Relaxed structures: I4/mmm In(101) on P-3m1 ZrTe2(0001)

13 cells of In(101) on 9 of ZrTe2(0001), with [2-1-2] along [11-20]; the film is strained by +0.4% and −0.3% in the plane and +0.1% along its normal. The learned potential PET-MAD placed the film on the substrate, for up to three pairs of terminations. DFT then relaxed up to 6 Å on each side of the interface, with the rest of the substrate held and the rest of the film rigid, and the same atoms of each slab alone.

The interface (In65Te36Zr18), relaxed in r2SCAN+rVV10:
119
Lattice="11.9655 0 0 -5.9828 10.3625 0 0 0 38.4" pbc="T T F"
Te 1.988 1.147 7.177
Te 5.976 1.147 7.177
Te 9.965 1.147 7.177
Te -0.006 4.601 7.177
Te 3.982 4.601 7.177
Te 7.971 4.601 7.177
Te -2.001 8.055 7.177
Te 1.988 8.055 7.177
Te 5.976 8.055 7.177
Zr 1.981 3.439 8.946
Zr 5.969 3.439 8.946
Zr 9.958 3.439 8.946
Zr -0.013 6.893 8.946
Zr 3.975 6.893 8.946
Zr 7.964 6.893 8.946
Zr -2.007 10.347 8.946
Zr 1.981 10.347 8.946
Zr 5.97 10.347 8.946
Te -0.012 2.299 10.708
Te 3.977 2.299 10.708
Te 7.965 2.299 10.708
Te -2.006 5.753 10.708
Te 1.982 5.753 10.708
Te 5.971 5.753 10.708
Te -4 9.207 10.708
Te -0.012 9.207 10.708
Te 3.977 9.207 10.708
Te 5.975 1.14 13.897
Te 9.967 1.137 13.896
Te 1.986 1.153 13.909
Te 0.003 4.613 13.897
Te 3.968 4.613 13.897
Te 7.969 4.608 13.883
Te -1.99 8.066 13.899
Te 1.987 8.056 13.901
Te 5.965 8.063 13.899
Zr 5.964 3.458 15.618
Zr 9.965 3.458 15.619
Zr 7.963 6.922 15.624
Zr 1.976 10.357 15.648
Zr 3.972 0 15.653
Zr 11.952 0.006 15.654
Zr 1.986 3.462 15.655
Zr -0.006 6.912 15.657
Zr 3.968 6.92 15.655
Te -0.031 2.307 17.445
Te 3.979 2.322 17.447
Te 7.958 2.319 17.413
Te -2.017 5.753 17.424
Te 5.98 5.756 17.424
Te 1.976 5.762 17.465
Te -3.997 9.204 17.454
Te -0.016 9.226 17.46
Te 3.975 9.217 17.459
In 5.336 0.301 20.546
In -1.092 1.908 20.528
In 7.647 2.711 20.516
In 4.425 3.489 20.508
In -2.02 5.088 20.528
In 6.717 5.897 20.512
In 3.484 6.707 20.542
In 2.571 9.898 20.54
In 2.122 1.093 20.639
In 1.206 4.302 20.563
In 0.26 7.497 20.574
In -2.961 8.274 20.555
In 5.785 9.087 20.558
In 0.285 0.73 23.298
In 9.031 1.526 23.279
In 5.826 2.315 23.275
In 2.639 3.111 23.289
In -0.595 3.893 23.291
In 8.149 4.701 23.291
In 4.944 5.505 23.271
In 1.716 6.285 23.269
In -1.522 7.069 23.284
In 7.217 7.902 23.288
In 3.977 8.7 23.264
In 0.753 9.482 23.264
In -2.448 10.268 23.3
In 10.603 0.1 25.88
In 7.382 0.897 25.88
In 4.16 1.694 25.88
In 0.939 2.491 25.88
In 9.683 3.288 25.88
In 6.461 4.085 25.88
In 3.24 4.882 25.88
In 0.018 5.679 25.88
In -3.203 6.476 25.88
In 5.541 7.274 25.88
In 2.319 8.071 25.88
In -0.902 8.868 25.88
In -4.124 9.665 25.88
In 5.568 0.369 28.51
In 2.347 1.167 28.51
In -0.875 1.964 28.51
In 7.869 2.761 28.51
In 4.648 3.558 28.51
In 1.426 4.355 28.51
In -1.795 5.152 28.51
In 6.949 5.949 28.51
In 3.727 6.746 28.51
In 0.506 7.543 28.51
In -2.716 8.341 28.51
In 6.028 9.138 28.51
In 2.807 9.935 28.51
In 0.517 0.644 31.216
In 9.261 1.441 31.216
In 6.04 2.238 31.216
In 2.818 3.035 31.216
In -0.403 3.833 31.216
In 8.341 4.63 31.216
In 5.119 5.427 31.216
In 1.898 6.224 31.216
In -1.324 7.021 31.216
In 7.42 7.818 31.216
In 4.199 8.615 31.216
In 0.977 9.412 31.216
In -2.244 10.21 31.216

The strained slab of I4/mmm In(101) alone (In65), relaxed in r2SCAN+rVV10:
65
Lattice="11.9655 0 0 -5.9828 10.3625 0 0 0 24" pbc="T T F"
In 5.322 0.379 6.702
In 2.101 1.173 6.704
In -1.119 1.971 6.703
In 7.62 2.77 6.702
In 4.395 3.57 6.7
In 1.176 4.365 6.704
In -2.044 5.159 6.703
In 6.699 5.956 6.701
In 3.479 6.761 6.702
In 0.26 7.553 6.702
In -2.961 8.345 6.702
In 5.786 9.145 6.7
In 2.563 9.948 6.701
In 0.259 0.709 9.389
In 8.999 1.51 9.389
In 5.775 2.308 9.388
In 2.555 3.102 9.389
In -0.666 3.898 9.39
In 8.075 4.698 9.389
In 4.854 5.497 9.388
In 1.635 6.292 9.39
In -1.584 7.085 9.39
In 7.161 7.884 9.389
In 3.94 8.685 9.389
In 0.719 9.481 9.389
In -2.501 10.274 9.389
In 10.435 0.145 11.988
In 7.213 0.942 11.988
In 3.992 1.739 11.988
In 0.77 2.536 11.988
In 9.514 3.333 11.988
In 6.293 4.131 11.988
In 3.071 4.928 11.988
In -0.15 5.725 11.988
In -3.372 6.522 11.988
In 5.372 7.319 11.988
In 2.151 8.116 11.988
In -1.071 8.913 11.988
In -4.292 9.71 11.988
In 5.399 0.415 14.618
In 2.178 1.212 14.618
In -1.044 2.009 14.618
In 7.701 2.806 14.618
In 4.479 3.603 14.618
In 1.258 4.4 14.618
In -1.964 5.197 14.618
In 6.78 5.995 14.618
In 3.559 6.792 14.618
In 0.337 7.589 14.618
In -2.884 8.386 14.618
In 5.86 9.183 14.618
In 2.638 9.98 14.618
In 0.349 0.69 17.324
In 9.093 1.487 17.324
In 5.871 2.284 17.324
In 2.65 3.081 17.324
In -0.572 3.878 17.324
In 8.172 4.675 17.324
In 4.951 5.472 17.324
In 1.729 6.269 17.324
In -1.492 7.066 17.324
In 7.252 7.864 17.324
In 4.03 8.661 17.324
In 0.809 9.458 17.324
In -2.413 10.255 17.324
